Relaxed structures: R-3m NaScO2(10-11) on Pnma YCuS2(100)

4 cells of NaScO2(10-11) on 3 of YCuS2(100), with [2-31-1] along [011]; the film is strained by +4.8% and +2.2% in the plane and −1.1% along its normal. The learned potential PET-MAD placed the film on the substrate, for up to three pairs of terminations. DFT then relaxed up to 6 Å on each side of the interface, with the rest of the substrate held and the rest of the film rigid, and the same atoms of each slab alone.

The interface (18 Cu, 28 Na, 56 O, 36 S, 28 Sc and 18 Y atoms), relaxed in r2SCAN+rVV10:
184
Lattice="3.9301 6.2292 0 -7.8602 6.2292 0 0 0 51.84" pbc="T T F"
S -4.909 4.713 6.767
S -0.979 4.713 6.767
S 2.951 4.713 6.767
Y -6.875 6.043 7.823
Y -2.944 6.043 7.823
Y 0.985 6.043 7.823
Cu -0.97 3.857 8.872
Cu -4.9 10.087 8.872
Cu -0.97 10.087 8.872
S -0.983 1.51 8.975
S -4.913 7.739 8.975
S -0.983 7.739 8.975
Cu 0.983 2.311 10.099
S -2.945 4.642 10.085
S 0.985 4.642 10.085
Cu -2.947 8.54 10.099
Cu 0.983 8.54 10.099
S -2.945 10.871 10.085
Y -4.912 6.207 11.308
Y -0.982 6.207 11.308
Y 2.949 6.208 11.308
S -6.878 7.721 12.24
S -2.948 7.721 12.24
S 0.982 7.721 12.24
S -4.913 4.606 13.471
S -0.983 4.606 13.471
S -4.913 10.835 13.471
Y -2.948 3.086 14.412
Y 0.983 3.086 14.412
Y -2.948 9.316 14.412
Cu -4.913 5.463 15.587
Cu -0.983 5.463 15.587
Cu 2.948 5.463 15.587
S -0.983 1.57 15.691
S -4.913 7.799 15.691
S -0.983 7.799 15.691
S -2.948 4.659 16.719
S 0.983 4.659 16.719
S -2.948 10.888 16.719
Cu -6.878 6.995 16.823
Cu -2.948 6.995 16.823
Cu 0.983 6.995 16.823
Y -0.983 3.143 17.999
Y -4.913 9.372 17.999
Y -0.983 9.372 17.999
S 0.982 1.623 18.939
S -2.948 7.852 18.939
S 0.983 7.852 18.939
S -4.913 4.738 20.17
S -0.983 4.738 20.17
S 2.948 4.738 20.17
Y -6.854 6.258 21.071
Y 0.954 6.264 21.089
Y -2.928 6.266 21.184
S -1.006 1.695 22.076
Cu -1.369 9.907 22.092
Cu -0.976 4.034 22.334
S -4.903 7.763 22.306
Cu -4.943 10.113 22.281
S -0.968 7.744 22.524
Cu 0.947 2.443 23.159
Cu -3.036 2.644 23.292
S 0.972 4.788 23.501
S -2.996 10.851 23.472
S -2.745 4.878 23.635
Cu -3.067 8.485 23.555
Y 2.977 6.474 24.256
Y -4.993 6.133 24.808
S 0.957 1.59 25.229
Y -0.81 6.471 25.198
S 1.287 8.075 25.425
S -3.131 7.731 25.712
Na -0.701 3.345 26.547
Na -2.744 10.05 26.733
O -5.38 5.722 26.922
O -0.024 5.708 27.092
O -0.824 9.03 27.532
O 1.15 2.797 27.683
Sc -5.128 7.815 27.923
Sc 0.681 7.82 27.998
Sc -4.073 4.605 28.081
Sc 1.642 4.634 28.09
O -2.371 3.429 28.644
O 2.372 6.55 28.649
O -4.346 9.744 28.592
O -3.432 6.551 28.736
Na -1.274 5.53 29.169
Na -2.206 8.537 29.243
Na -3.233 11.794 29.2
Na -0.265 2.304 29.306
O -5.797 7.515 29.88
O 0.059 7.53 29.949
O -4.83 4.43 29.951
O 1.038 4.452 29.989
Sc -3.132 3.234 30.649
Sc -4.138 6.359 30.609
Sc 1.741 6.362 30.622
Sc -5.088 9.465 30.614
O -1.467 2.043 31.313
O -2.435 5.137 31.313
O -3.444 8.297 31.305
O -4.408 11.383 31.291
Na -0.226 4.091 31.94
Na -7.08 7.181 31.94
Na -1.202 7.179 31.936
Na -2.187 10.313 31.924
O -4.863 6.129 32.581
O 1.032 6.129 32.581
O -5.846 9.243 32.581
O 0.049 9.243 32.581
Sc -2.19 1.804 33.273
Sc -3.173 4.919 33.273
Sc 2.722 4.919 33.273
Sc -4.155 8.033 33.273
O -0.502 0.595 33.962
O -1.485 3.709 33.962
O -2.467 6.824 33.962
O -3.45 9.938 33.962
Na 0.739 2.647 34.604
Na -6.138 5.762 34.604
Na -0.243 5.762 34.604
Na -1.226 8.877 34.604
O -3.916 4.703 35.245
O 1.979 4.703 35.245
O -4.899 7.817 35.245
O 0.997 7.817 35.245
Sc -2.226 3.493 35.936
Sc -3.208 6.607 35.936
Sc 2.687 6.607 35.936
Sc -4.191 9.722 35.936
O -0.537 2.283 36.626
O -1.52 5.398 36.626
O -2.503 8.512 36.626
O -3.485 11.627 36.626
Na -5.191 4.336 37.268
Na 0.704 4.336 37.268
Na -6.174 7.451 37.268
Na -0.279 7.451 37.268
O -2.969 3.277 37.908
O -3.951 6.391 37.908
O 1.944 6.391 37.908
O -4.934 9.506 37.908
Sc -1.278 2.067 38.6
Sc -2.261 5.181 38.6
Sc -3.243 8.296 38.6
Sc -4.226 11.411 38.6
O 0.41 0.857 39.289
O -0.573 3.972 39.289
O -1.555 7.087 39.289
O -2.538 10.201 39.289
Na 1.66 2.905 39.928
Na -5.221 6.024 39.944
Na 0.675 6.024 39.944
Na -0.305 9.134 39.928
O -1.996 1.827 40.567
O -2.989 4.947 40.569
O 2.907 4.947 40.569
O -3.961 8.057 40.567
Sc -1.305 3.745 41.247
Sc -3.27 9.974 41.247
Sc -0.342 0.637 41.259
Sc -2.307 6.866 41.259
O 0.439 2.563 41.917
O -6.498 5.696 41.886
O -0.603 5.696 41.886
O -1.526 8.792 41.917
Na -4.135 4.576 42.632
Na 1.76 4.576 42.632
Na -5.151 7.79 42.643
Na 0.744 7.79 42.643
O -1.951 3.529 43.184
O -3.916 9.759 43.184
O -3.029 6.647 43.27
O 2.866 6.648 43.27
Sc -1.209 5.463 43.786
Sc -3.174 11.692 43.786
Sc -0.096 2.422 43.852
Sc -2.061 8.651 43.852
O 0.324 4.312 44.466
O -6.558 7.302 44.491
O -0.663 7.302 44.491
O -1.641 10.541 44.466
Na -4.57 6.276 45.099
Na 1.325 6.276 45.099

The strained slab of R-3m NaScO2(10-11) alone (28 Na, 56 O and 28 Sc atoms), relaxed in r2SCAN+rVV10:
112
Lattice="3.9301 6.2292 0 -7.8602 6.2292 0 0 0 32" pbc="T T F"
Na -0.825 3.825 6.834
Na -2.791 10.054 6.834
O 1.139 2.795 7.437
O -0.826 9.024 7.437
O -5.733 5.784 7.452
O 0.163 5.785 7.452
Sc -4.204 4.633 8.146
Sc 1.691 4.633 8.146
Sc -5.32 7.677 8.083
Sc 0.576 7.678 8.083
O -2.394 3.44 8.659
O -3.469 6.564 8.749
O 2.426 6.565 8.749
O -4.359 9.669 8.659
Na -0.272 2.305 9.288
Na -1.294 5.526 9.287
Na -2.238 8.533 9.287
Na -3.258 11.755 9.288
O -4.824 4.396 10.041
O 1.071 4.396 10.041
O -5.865 7.529 10.012
O 0.03 7.529 10.012
Sc -3.119 3.226 10.678
Sc -4.124 6.345 10.685
Sc 1.771 6.345 10.685
Sc -5.083 9.455 10.678
O -1.467 2.034 11.364
O -2.438 5.144 11.362
O -3.432 8.264 11.364
O -4.403 11.373 11.362
Na -0.205 4.067 11.993
Na -7.087 7.186 12.007
Na -1.191 7.185 12.007
Na -2.17 10.296 11.993
O -4.854 6.119 12.642
O 1.041 6.119 12.642
O -5.837 9.233 12.642
O 0.058 9.233 12.642
Sc -2.181 1.794 13.334
Sc -3.164 4.909 13.334
Sc 2.732 4.909 13.334
Sc -4.146 8.024 13.334
O -0.493 0.585 14.023
O -1.476 3.699 14.023
O -2.458 6.814 14.023
O -3.441 9.928 14.023
Na 0.748 2.638 14.665
Na -6.129 5.752 14.665
Na -0.234 5.752 14.665
Na -1.217 8.867 14.665
O -3.907 4.693 15.306
O 1.988 4.693 15.306
O -4.889 7.808 15.306
O 1.006 7.808 15.306
Sc -2.216 3.483 15.997
Sc -3.199 6.598 15.997
Sc 2.696 6.598 15.997
Sc -4.181 9.712 15.997
O -0.528 2.273 16.687
O -1.511 5.388 16.687
O -2.493 8.503 16.687
O -3.476 11.617 16.687
Na -5.182 4.326 17.329
Na 0.713 4.326 17.329
Na -6.165 7.441 17.329
Na -0.27 7.441 17.329
O -2.96 3.267 17.969
O -3.942 6.382 17.969
O 1.953 6.382 17.969
O -4.925 9.496 17.969
Sc -1.269 2.057 18.661
Sc -2.252 5.172 18.661
Sc -3.234 8.286 18.661
Sc -4.217 11.401 18.661
O 0.419 0.848 19.35
O -0.564 3.962 19.35
O -1.546 7.077 19.35
O -2.529 10.191 19.35
Na 1.669 2.895 19.99
Na -5.211 6.014 20.005
Na 0.684 6.014 20.005
Na -0.296 9.124 19.99
O -1.987 1.818 20.628
O -2.979 4.937 20.63
O 2.916 4.937 20.63
O -3.952 8.047 20.628
Sc -0.333 0.627 21.32
Sc -1.296 3.735 21.308
Sc -2.298 6.856 21.32
Sc -3.261 9.964 21.308
O -6.489 5.686 21.947
O -0.594 5.686 21.947
O 0.448 2.553 21.978
O -1.517 8.782 21.978
Na -4.126 4.566 22.693
Na 1.769 4.566 22.693
Na -5.142 7.78 22.704
Na 0.753 7.78 22.704
O -1.942 3.52 23.245
O -3.907 9.749 23.245
O -3.02 6.638 23.331
O 2.875 6.638 23.331
Sc -1.199 5.453 23.847
Sc -3.165 11.682 23.847
Sc -0.087 2.412 23.913
Sc -2.052 8.642 23.913
O 0.334 4.302 24.527
O -1.631 10.531 24.527
O -6.549 7.292 24.552
O -0.654 7.292 24.552
Na -4.561 6.266 25.16
Na 1.334 6.266 25.16
